Relaxed structures: F-43m ZnS(110) on C2/c Y2SiO5(20-1)

6 cells of ZnS(110) on 2 of Y2SiO5(20-1), with [1-1-2] along [010]; the film is strained by +1.9% and −3.9% in the plane and +0.7% along its normal. The learned potential PET-MAD placed the film on the substrate, for up to three pairs of terminations. DFT then relaxed up to 6 Å on each side of the interface, with the rest of the substrate held and the rest of the film rigid, and the same atoms of each slab alone.

The interface (120 O, 60 S, 24 Si, 48 Y and 60 Zn atoms), relaxed in r2SCAN+rVV10:
312
Lattice="6.704 0 0 0 17.875 0 0 0 53.76" pbc="T T F"
O 3.131 0.918 7.125
O 6.483 9.856 7.125
O 0.349 5.807 7.677
O 3.701 14.744 7.677
Y 4.958 5.235 8.064
O 4.934 7.508 8.082
Y 1.606 14.172 8.064
O 1.582 16.445 8.082
O 3.585 3.387 8.159
O 0.233 12.325 8.159
Si 2.755 1.951 8.277
Y 0.362 7.988 8.253
Si 6.107 10.889 8.277
Y 3.714 16.925 8.253
O 2.525 8.719 8.501
O 5.877 17.656 8.501
O 1.224 2.347 8.75
O 4.576 11.284 8.75
Y 5.622 1.935 9.144
O 3.182 6.132 9.096
Si 3.66 7.705 9.073
Y 2.27 10.873 9.144
O 6.534 15.07 9.096
Si 0.308 16.643 9.073
Y 1.448 4.76 9.232
Y 4.8 13.697 9.232
O 3.427 1.187 9.608
O 5.942 4.146 9.613
O 0.075 10.125 9.608
O 2.59 13.084 9.613
O 0.807 6.858 10.23
O 4.159 15.795 10.23
O 4.192 8.215 10.516
O 0.84 17.152 10.516
O 6.092 1.834 11.178
O 2.74 10.772 11.178
Y 1.714 1.258 11.322
Y 5.066 10.195 11.322
O 1.453 3.858 11.503
O 4.805 12.796 11.503
Y 5.89 4.036 11.849
Si 0.591 7.222 11.783
Y 2.538 12.974 11.849
Si 3.943 16.159 11.783
O 3.839 4.965 11.95
O 0.487 13.903 11.95
O 6.633 8.68 12.059
O 3.281 17.618 12.059
O 3.361 2.421 12.406
O 6.266 6.15 12.436
O 0.009 11.358 12.406
O 2.914 15.087 12.436
Si 2.741 3.924 12.539
Y 4.201 7.116 12.524
Si 6.093 12.862 12.539
Y 0.849 16.053 12.524
O 1.938 7.293 12.735
O 5.29 16.231 12.735
Y 5.062 0.92 12.927
Y 1.71 9.857 12.927
O 0.649 0.375 13.135
O 4.001 9.313 13.135
O 5.722 2.968 13.799
O 2.37 11.906 13.799
O 2.37 4.363 14.047
O 5.722 13.301 14.047
O 4.001 6.956 14.712
O 0.649 15.894 14.712
Y 1.71 6.412 14.92
Y 5.062 15.349 14.92
O 5.29 0.038 15.112
O 1.938 8.976 15.112
Y 0.849 0.216 15.322
Si 6.093 3.407 15.307
Y 4.201 9.153 15.322
Si 2.741 12.345 15.307
O 2.914 1.182 15.41
O 0.009 4.911 15.441
O 6.266 10.119 15.41
O 3.361 13.848 15.441
O 6.695 7.564 15.945
O 3.344 16.502 15.945
O 0.438 2.356 15.975
O 3.79 11.293 15.975
Si 3.963 0.131 16.078
Y 2.503 3.322 16.064
Si 0.611 9.068 16.078
Y 5.855 12.259 16.064
O 4.766 3.5 16.274
O 1.414 12.437 16.274
Y 4.994 6.064 16.466
Y 1.642 15.001 16.466
O 2.703 5.519 16.674
O 6.055 14.457 16.674
O 4.334 8.112 17.339
O 0.982 17.049 17.339
O 4.334 0.57 17.586
O 0.982 9.507 17.586
O 2.703 3.162 18.251
O 6.055 12.1 18.251
Y 4.994 2.618 18.459
Y 1.642 11.555 18.459
O 4.766 5.182 18.651
O 1.414 14.119 18.651
Si 3.963 8.551 18.846
Si 0.611 17.488 18.846
Y 2.503 5.36 18.861
O 0.438 6.325 18.949
Y 5.855 14.297 18.861
O 3.79 15.263 18.949
O 6.695 1.117 18.98
O 3.344 10.054 18.98
O 0.009 3.771 19.484
O 2.914 7.5 19.515
O 3.361 12.708 19.484
O 6.266 16.437 19.515
Si 6.093 5.274 19.618
Y 0.849 8.466 19.603
Si 2.741 14.212 19.618
Y 4.201 17.403 19.603
O 5.29 8.643 19.813
O 1.938 17.581 19.813
Y 1.71 2.27 20.005
Y 5.062 11.207 20.005
O 4.001 1.725 20.213
O 0.649 10.663 20.213
O 2.37 4.318 20.878
O 5.722 13.255 20.878
O 5.722 5.713 21.125
O 2.37 14.651 21.125
O 0.649 8.306 21.79
O 4.001 17.244 21.79
Y 5.062 7.761 21.998
Y 1.71 16.699 21.998
O 1.938 1.388 22.191
O 5.29 10.326 22.191
Y 4.203 1.591 22.375
Si 2.802 4.775 22.373
Y 0.885 10.468 22.4
Si 6.026 13.637 22.407
O 6.295 2.489 22.491
O 3.359 6.302 22.455
O 2.893 11.573 22.478
O 0.029 15.112 22.581
O 3.207 9.016 22.735
O 3.923 3.756 22.955
Y 5.988 4.643 23.112
Si 3.912 10.448 23.073
O 0.357 12.58 23.081
O 0.034 17.808 23.097
Si 0.634 1.454 23.187
Y 2.349 13.664 23.18
O 4.652 13.735 23.296
O 1.531 4.82 23.423
Y 4.988 16.307 23.493
Y 1.753 7.463 23.583
O 6.137 6.852 23.748
O 2.682 15.858 23.807
O 4.221 0.455 24.287
O 1.082 9.493 24.537
O 4.211 10.754 24.625
O 0.961 1.896 24.7
O 3.556 7.714 25.222
O 6.149 4.535 25.357
O 2.366 13.633 25.441
Y 4.852 12.802 25.502
O 4.843 15.187 25.526
Si 3.848 1.039 25.739
Y 1.639 3.976 25.676
O 3.398 2.61 25.786
Y 5.778 6.751 25.816
Si 0.425 9.963 25.944
O 6.641 11.524 25.898
O 1.397 6.436 25.996
Y 2.614 15.774 25.974
O 2.712 0.088 26.385
O 3.783 5.382 26.391
Si 2.935 6.782 26.418
O 5.954 8.928 26.356
O 0.364 16.286 26.373
O 5.223 1.158 26.575
Y 0.622 0.779 26.651
Y 3.856 9.728 26.652
Y 5.132 3.42 26.931
Si 5.744 15.473 26.893
O 3.662 11.86 26.989
Y 1.617 12.485 27.098
O 1.562 10.096 27.164
O 0.598 2.881 27.261
O 6.141 13.923 27.383
O 3.374 7.688 27.698
O 4.641 16.211 27.808
Zn 5.152 13.102 29.023
S 5.391 10.789 29.122
S 0.614 7.538 29.203
Zn 0.757 9.782 29.173
S 2.955 13.932 29.152
S 1.187 17.076 29.234
S 3.12 4.761 29.285
Zn 3.421 16.223 29.316
S 5.289 1.983 29.484
Zn 2.853 7.072 29.485
Zn 0.677 1.291 29.887
Zn 5.053 4.118 30.165
S 2 10.813 30.981
S 6.416 13.854 31.006
Zn 6.674 16.147 31.043
Zn 4.29 10.241 31.088
Zn 1.934 13.141 31.089
Zn 6.39 7.3 31.245
S 4.158 7.917 31.199
Zn 4.206 1.173 31.342
Zn 2.064 4.289 31.268
S 4.418 16.801 31.283
S 2.071 2.012 31.451
S 6.575 4.996 31.465
Zn 0.931 10.265 33.032
Zn 5.389 13.21 33.033
S 3.104 13.789 33.048
Zn 3.098 7.297 33.141
S 0.877 7.961 33.135
S 5.375 10.897 33.073
Zn 3.176 16.084 33.128
S 0.949 16.776 33.099
Zn 0.869 1.177 33.239
S 5.391 1.935 33.184
Zn 5.332 4.219 33.25
S 3.163 4.985 33.18
Zn 4.26 1.262 35.042
S 2.035 1.948 35.041
Zn 2.025 4.242 35.042
S 6.504 4.927 35.041
Zn 6.495 7.221 35.042
S 4.27 7.906 35.041
Zn 4.26 10.2 35.042
S 2.035 10.885 35.041
Zn 2.025 13.179 35.042
S 6.504 13.864 35.041
Zn 6.495 16.158 35.042
S 4.27 16.843 35.041
Zn 0.908 1.262 36.955
S 5.387 1.948 36.954
Zn 5.377 4.242 36.955
S 3.152 4.927 36.954
Zn 3.143 7.221 36.955
S 0.918 7.906 36.954
Zn 0.908 10.2 36.955
S 5.387 10.885 36.954
Zn 5.377 13.179 36.955
S 3.152 13.864 36.954
Zn 3.143 16.158 36.955
S 0.918 16.843 36.954
Zn 4.26 1.262 38.867
S 2.035 1.948 38.866
Zn 2.025 4.242 38.867
S 6.504 4.927 38.866
Zn 6.495 7.221 38.867
S 4.27 7.906 38.866
Zn 4.26 10.2 38.867
S 2.035 10.885 38.866
Zn 2.025 13.179 38.867
S 6.504 13.864 38.866
Zn 6.495 16.158 38.867
S 4.27 16.843 38.866
Zn 0.908 1.262 40.78
S 5.387 1.948 40.779
Zn 5.377 4.242 40.78
S 3.152 4.927 40.779
Zn 3.143 7.221 40.78
S 0.918 7.906 40.779
Zn 0.908 10.2 40.78
S 5.387 10.885 40.779
Zn 5.377 13.179 40.78
S 3.152 13.864 40.779
Zn 3.143 16.158 40.78
S 0.918 16.843 40.779
Zn 4.247 1.265 42.66
S 2.018 1.942 42.71
Zn 2.012 4.244 42.66
S 6.487 4.922 42.71
Zn 6.481 7.223 42.66
S 4.252 7.901 42.71
Zn 4.247 10.202 42.66
S 2.018 10.88 42.71
Zn 2.012 13.181 42.66
S 6.487 13.859 42.71
Zn 6.481 16.16 42.66
S 4.252 16.838 42.71
S 5.388 1.951 44.573
S 3.153 4.93 44.573
S 0.918 7.909 44.573
S 5.388 10.888 44.573
S 3.153 13.867 44.573
S 0.918 16.846 44.573
Zn 0.918 1.268 44.686
Zn 5.388 4.247 44.686
Zn 3.153 7.227 44.686
Zn 0.918 10.206 44.686
Zn 5.388 13.185 44.686
Zn 3.153 16.164 44.686
Zn 3.93 1.071 46.063
Zn 1.695 4.05 46.063
Zn 6.165 7.029 46.063
Zn 3.93 10.008 46.063
Zn 1.695 12.987 46.063
Zn 6.165 15.966 46.063
S 1.944 1.91 46.646
S 6.413 4.889 46.646
S 4.178 7.868 46.646
S 1.944 10.848 46.646
S 6.413 13.827 46.646
S 4.178 16.806 46.646

The strained slab of F-43m ZnS(110) alone (60 S and 60 Zn atoms), relaxed in r2SCAN+rVV10:
120
Lattice="6.704 0 0 0 17.875 0 0 0 30.72" pbc="T T F"
S 5.293 1.907 6.622
S 3.058 4.887 6.622
S 0.824 7.866 6.622
S 5.293 10.844 6.622
S 3.058 13.824 6.624
S 0.823 16.803 6.624
Zn 0.574 1.069 7.202
Zn 5.043 4.048 7.202
Zn 2.809 7.027 7.202
Zn 0.575 10.006 7.203
Zn 5.043 12.985 7.204
Zn 2.808 15.964 7.204
Zn 4.267 1.266 8.584
Zn 2.033 4.245 8.585
Zn 6.503 7.224 8.585
Zn 4.268 10.202 8.584
Zn 2.033 13.182 8.585
Zn 6.502 16.16 8.585
S 2.031 1.948 8.699
S 6.5 4.927 8.698
S 4.267 7.906 8.698
S 2.032 10.885 8.698
S 6.5 13.864 8.699
S 4.266 16.844 8.699
Zn 0.89 1.264 10.61
S 5.365 1.941 10.563
Zn 5.359 4.242 10.61
S 3.13 4.921 10.563
Zn 3.125 7.222 10.61
S 0.896 7.899 10.563
Zn 0.89 10.201 10.61
S 5.365 10.878 10.563
Zn 5.36 13.179 10.61
S 3.131 13.858 10.563
Zn 3.124 16.159 10.61
S 0.895 16.837 10.563
Zn 4.258 1.264 12.494
S 2.033 1.949 12.493
Zn 2.024 4.243 12.494
S 6.503 4.928 12.493
Zn 6.493 7.222 12.494
S 4.268 7.907 12.493
Zn 4.258 10.201 12.494
S 2.033 10.886 12.493
Zn 2.024 13.18 12.494
S 6.503 13.866 12.493
Zn 6.493 16.159 12.494
S 4.268 16.845 12.493
Zn 0.906 1.264 14.407
S 5.385 1.949 14.406
Zn 5.376 4.243 14.407
S 3.151 4.928 14.406
Zn 3.141 7.222 14.407
S 0.916 7.907 14.406
Zn 0.906 10.201 14.407
S 5.385 10.886 14.406
Zn 5.376 13.18 14.407
S 3.151 13.866 14.406
Zn 3.141 16.159 14.407
S 0.916 16.845 14.406
Zn 4.258 1.264 16.319
S 2.033 1.949 16.318
Zn 2.024 4.243 16.319
S 6.503 4.928 16.318
Zn 6.493 7.222 16.319
S 4.268 7.907 16.318
Zn 4.258 10.201 16.319
S 2.033 10.886 16.318
Zn 2.024 13.18 16.319
S 6.503 13.866 16.318
Zn 6.493 16.159 16.319
S 4.268 16.845 16.318
Zn 0.906 1.264 18.232
S 5.385 1.949 18.231
Zn 5.376 4.243 18.232
S 3.151 4.928 18.231
Zn 3.141 7.222 18.232
S 0.916 7.907 18.231
Zn 0.906 10.201 18.232
S 5.385 10.886 18.231
Zn 5.376 13.18 18.232
S 3.151 13.866 18.231
Zn 3.141 16.159 18.232
S 0.916 16.845 18.231
Zn 4.245 1.266 20.112
Zn 2.01 4.245 20.112
Zn 6.48 7.224 20.112
Zn 4.245 10.203 20.112
Zn 2.01 13.182 20.112
Zn 6.48 16.162 20.112
S 2.016 1.944 20.162
S 6.485 4.923 20.162
S 4.25 7.902 20.162
S 2.016 10.881 20.162
S 6.485 13.86 20.162
S 4.25 16.839 20.162
S 5.386 1.952 22.025
S 3.151 4.931 22.025
S 0.917 7.91 22.025
S 5.386 10.889 22.025
S 3.151 13.868 22.025
S 0.917 16.848 22.025
Zn 0.917 1.269 22.138
Zn 5.386 4.248 22.138
Zn 3.151 7.228 22.138
Zn 0.917 10.207 22.138
Zn 5.386 13.186 22.138
Zn 3.151 16.165 22.138
Zn 3.928 1.072 23.515
Zn 1.694 4.051 23.515
Zn 6.163 7.03 23.515
Zn 3.928 10.009 23.515
Zn 1.694 12.988 23.515
Zn 6.163 15.968 23.515
S 1.942 1.911 24.098
S 6.411 4.89 24.098
S 4.177 7.869 24.098
S 1.942 10.849 24.098
S 6.411 13.828 24.098
S 4.177 16.807 24.098
